Relaxed surfaces of Gd25Rh53 (P-3m1)

Miller indices refer to the conventional cell with roughly a = 5.3 Å, c = 56.4 Å. A slab's termination, or an adsorbate's site, needn't be the most stable one. Unless it was free, the lattice is the bulk crystal's, which may come from another functional.

A (0001) slab (Gd25Rh53, net moment 174.6 μB), relaxed in r2SCAN with the first 65 atoms held:
78
Lattice="5.3056 0 0 -2.6528 4.5947 0 0 0 71.1572" pbc="T T F"
Rh 0 0 12.02
Gd 0 3.063 12.543
Rh 1.327 0.766 14.191
Rh 3.978 0.766 14.191
Rh 2.653 3.062 14.191
Gd 0 3.063 15.811
Rh 2.653 1.532 16.369
Gd 0 0 16.91
Rh 2.653 0 18.543
Rh -1.326 2.298 18.543
Rh 1.326 2.298 18.543
Gd 0 0 20.17
Rh 0 3.063 20.72
Gd 2.653 1.532 21.266
Rh 0 1.531 22.896
Rh -1.327 3.829 22.896
Rh 1.327 3.829 22.896
Gd 2.653 1.532 24.525
Rh 0 0 25.073
Gd 0 3.063 25.62
Rh 1.326 0.766 27.249
Rh 3.979 0.766 27.249
Rh 2.653 3.063 27.249
Gd 0 3.063 28.878
Rh 2.653 1.532 29.425
Gd 0 0 29.972
Rh 2.653 0 31.601
Rh -1.326 2.297 31.601
Rh 1.326 2.297 31.601
Gd 0 0 33.23
Rh 0 3.063 33.778
Gd 2.653 1.532 34.325
Rh 0 1.532 35.954
Rh -1.326 3.829 35.954
Rh 1.326 3.829 35.954
Gd 2.653 1.532 37.583
Rh 0 0 38.13
Gd 0 3.063 38.678
Rh 1.326 0.766 40.307
Rh 3.979 0.766 40.307
Rh 2.653 3.063 40.307
Gd 0 3.063 41.936
Rh 2.653 1.532 42.482
Gd 0 0 43.033
Rh 2.653 0 44.659
Rh -1.327 2.297 44.659
Rh 1.327 2.297 44.659
Gd 0 0 46.293
Rh 0 3.063 46.833
Gd 2.653 1.532 47.392
Rh 0 1.533 49.012
Rh -1.326 3.828 49.012
Rh 1.326 3.828 49.012
Gd 2.653 1.532 50.659
Rh 0 0 51.182
Gd 0 3.063 51.749
Rh 1.32 0.762 53.37
Rh 3.986 0.762 53.37
Rh 2.653 3.071 53.37
Gd 0 3.063 54.995
Rh 2.653 1.532 55.513
Gd 0 0 56.269
Rh 2.653 0.003 57.738
Rh 1.329 2.296 57.738
Rh 3.977 2.296 57.738
Rh 0 3.063 7.769
Gd 2.653 1.532 8.173
Rh 0 1.527 9.86
Rh -1.33 3.831 9.86
Rh 1.33 3.831 9.86
Gd 2.653 1.532 11.465
Gd 0 0 59.813
Rh 2.653 1.532 59.891
Rh 0 3.063 59.867
Rh -1.324 2.299 61.985
Rh 1.324 2.299 61.985
Rh 0 4.592 61.985
Gd 0 0 63.306

A (0001) slab (Gd25Rh53, net moment 174.3 μB), relaxed in r2SCAN with the first 66 atoms held:
78
Lattice="5.3056 0 0 -2.6528 4.5947 0 0 0 71.3476" pbc="T T F"
Rh 2.653 1.532 12.039
Gd 0 0 12.58
Rh 2.653 0 14.213
Rh -1.326 2.298 14.213
Rh 1.326 2.298 14.213
Gd 0 0 15.839
Rh 0 3.063 16.39
Gd 2.653 1.532 16.936
Rh 0 1.531 18.566
Rh -1.327 3.829 18.566
Rh 1.327 3.829 18.566
Gd 2.653 1.532 20.194
Rh 0 0 20.742
Gd 0 3.063 21.289
Rh 1.326 0.766 22.919
Rh 3.979 0.766 22.919
Rh 2.653 3.063 22.919
Gd 0 3.063 24.548
Rh 2.653 1.532 25.095
Gd 0 0 25.642
Rh 2.653 0 27.271
Rh -1.326 2.297 27.271
Rh 1.326 2.297 27.271
Gd 0 0 28.9
Rh 0 3.063 29.447
Gd 2.653 1.532 29.994
Rh 0 1.532 31.624
Rh -1.326 3.829 31.624
Rh 1.326 3.829 31.624
Gd 2.653 1.532 33.253
Rh 0 0 33.8
Gd 0 3.063 34.348
Rh 1.326 0.766 35.976
Rh 3.979 0.766 35.976
Rh 2.653 3.063 35.976
Gd 0 3.063 37.606
Rh 2.653 1.532 38.152
Gd 0 0 38.703
Rh 2.653 0 40.329
Rh -1.327 2.297 40.329
Rh 1.327 2.297 40.329
Gd 0 0 41.962
Rh 0 3.063 42.503
Gd 2.653 1.532 43.062
Rh 0 1.533 44.681
Rh -1.326 3.828 44.681
Rh 1.326 3.828 44.681
Gd 2.653 1.532 46.329
Rh 0 0 46.852
Gd 0 3.063 47.419
Rh 1.32 0.762 49.04
Rh 3.986 0.762 49.04
Rh 2.653 3.071 49.04
Gd 0 3.063 50.664
Rh 2.653 1.532 51.182
Gd 0 0 51.939
Rh 2.653 0.003 53.408
Rh 1.329 2.296 53.408
Rh 3.977 2.296 53.408
Gd 0 0 55.538
Rh 0 3.063 55.517
Rh 2.653 1.532 55.559
Rh -1.324 2.299 57.669
Rh 1.324 2.299 57.669
Rh 0 4.592 57.669
Gd 0 0 59.137
Rh 0 0 7.791
Gd 0 3.063 8.199
Rh 1.33 0.768 9.883
Rh 3.976 0.768 9.883
Rh 2.653 3.06 9.883
Gd 0 3.063 11.488
Rh 0 3.063 59.919
Gd 2.653 1.532 60.317
Rh 0 1.508 62.022
Rh -1.347 3.841 62.022
Rh 1.347 3.841 62.022
Gd 2.653 1.532 63.447
